Relaxed structures: Na2MoBr6

A uniaxial stress strained Na2MoBr6 along [11-20]. Positive strain is tensile. Indices refer to the conventional cell of the ordered crystal (R-3). The atoms and the rest of the lattice relaxed, so that the only stress is the imposed one.

Na2MoBr6 (R-3), -1.5% uniaxial strain along [11-20], spin-polarized, relaxed in r2SCAN+rVV10:
{"group": "P-1", "cell": {"a": 6.927, "b": 7.037, "c": 7.19, "alpha": 90.81, "beta": 118.51, "gamma": 119.44}, "sites": [["Br", "2i", 0.1132, 0.2234, 0.7498], ["Br", "2i", 0.1379, 0.3626, 0.2525], ["Br", "2i", 0.4768, 0.1109, 0.2491], ["Mo", "1a", 0, 0, 0], ["Na", "2i", 0.3611, 0.6784, 0.0467]]}

Na2MoBr6 (R-3), -1.5% uniaxial strain along [11-20], spin-polarized, relaxed in rVV10:
{"group": "P-1", "cell": {"a": 6.973, "b": 7.085, "c": 7.156, "alpha": 90.85, "beta": 118.81, "gamma": 119.46}, "sites": [["Br", "2i", 0.1087, 0.2244, 0.7438], ["Br", "2i", 0.1378, 0.3641, 0.2584], ["Br", "2i", 0.4843, 0.1171, 0.2557], ["Mo", "1a", 0, 0, 0], ["Na", "2i", 0.3666, 0.6817, 0.055]]}

Na2MoBr6 (R-3), -3% uniaxial strain along [11-20], spin-polarized, relaxed in r2SCAN+rVV10:
{"group": "P-1", "cell": {"a": 6.822, "b": 7.046, "c": 7.172, "alpha": 91.73, "beta": 117.77, "gamma": 118.84}, "sites": [["Br", "2i", 0.1134, 0.2218, 0.7499], ["Br", "2i", 0.1372, 0.3622, 0.2544], ["Br", "2i", 0.4782, 0.1097, 0.2472], ["Mo", "1a", 0, 0, 0], ["Na", "2i", 0.3575, 0.6742, 0.0462]]}

Na2MoBr6 (R-3), -3% uniaxial strain along [11-20], spin-polarized, relaxed in rVV10:
{"group": "P-1", "cell": {"a": 6.867, "b": 7.092, "c": 7.135, "alpha": 91.72, "beta": 118.05, "gamma": 118.87}, "sites": [["Br", "2i", 0.1094, 0.2233, 0.7445], ["Br", "2i", 0.1365, 0.3633, 0.2603], ["Br", "2i", 0.4858, 0.1161, 0.2542], ["Mo", "1a", 0, 0, 0], ["Na", "2i", 0.3629, 0.678, 0.0548]]}

Na2MoBr6 (R-3), -4.5% uniaxial strain along [11-20], spin-polarized, relaxed in r2SCAN+rVV10:
{"group": "P-1", "cell": {"a": 6.716, "b": 7.056, "c": 7.158, "alpha": 92.77, "beta": 117.04, "gamma": 118.18}, "sites": [["Br", "2i", 0.1124, 0.2204, 0.7501], ["Br", "2i", 0.1359, 0.3615, 0.2566], ["Br", "2i", 0.4802, 0.1095, 0.2447], ["Mo", "1a", 0, 0, 0], ["Na", "2i", 0.3551, 0.6702, 0.0477]]}

Na2MoBr6 (R-3), -4.5% uniaxial strain along [11-20], spin-polarized, relaxed in rVV10:
{"group": "P-1", "cell": {"a": 6.761, "b": 7.101, "c": 7.116, "alpha": 92.67, "beta": 117.28, "gamma": 118.23}, "sites": [["Br", "2i", 0.1092, 0.2217, 0.7448], ["Br", "2i", 0.1351, 0.3628, 0.2622], ["Br", "2i", 0.4876, 0.1155, 0.2526], ["Mo", "1a", 0, 0, 0], ["Na", "2i", 0.3598, 0.6746, 0.0555]]}

Na2MoBr6 (R-3), -4.5% uniaxial strain along [11-20], other dimensions held, spin-polarized, relaxed in r2SCAN+rVV10:
{"group": "P-1", "cell": {"a": 6.716, "b": 6.955, "c": 7.137, "alpha": 61.56, "beta": 61.93, "gamma": 61.13}, "sites": [["Br", "2i", 0.1179, 0.3634, 0.7427], ["Br", "2i", 0.2352, 0.8885, 0.2506], ["Br", "2i", 0.3645, 0.775, 0.7472], ["Mo", "1a", 0, 0, 0], ["Na", "2i", 0.31, 0.3257, 0.048]]}

Na2MoBr6 (R-3), -4.5% uniaxial strain along [11-20], other dimensions held, spin-polarized, relaxed in rVV10:
{"group": "P-1", "cell": {"a": 6.761, "b": 7.001, "c": 7.099, "alpha": 61.18, "beta": 61.56, "gamma": 61.13}, "sites": [["Br", "2i", 0.1243, 0.3646, 0.7369], ["Br", "2i", 0.2361, 0.8817, 0.2578], ["Br", "2i", 0.3656, 0.7736, 0.7419], ["Mo", "1a", 0, 0, 0], ["Na", "2i", 0.3067, 0.3215, 0.0571]]}
